Relaxed point defects in NdLaAl4 (P6/mmm)

Each is one defect in a periodic cell, named by the atoms that it adds and removes. Nearby atoms may have rearranged, and its site needn't be the most stable one. Unless it was free, the lattice is the bulk crystal's, which may come from another functional.

One interstitial H atom (Al12HLa3Nd3), relaxed in r2SCAN with the lattice free:
19
Lattice="0 0 7.9962 6.8276 3.9419 0 -6.8276 3.9419 0" pbc="T T T"
Al -4.553 5.185 1.824
Al -0.018 2.567 1.882
Al -0.001 5.185 1.935
Al 4.551 5.185 1.935
Al -2.259 6.509 1.882
Al 2.275 6.479 1.882
La 2.275 3.808 3.971
La -2.331 3.902 3.971
H -4.553 5.185 3.971
La 0.053 7.844 3.971
Al -0.001 5.185 6.007
Al 4.551 5.185 6.007
Al -0.018 2.567 6.061
Al -4.553 5.185 6.119
Al -2.259 6.509 6.061
Al 2.275 6.479 6.061
Nd -2.265 3.864 7.969
Nd 2.275 3.885 7.969
Nd -0.013 7.806 7.969
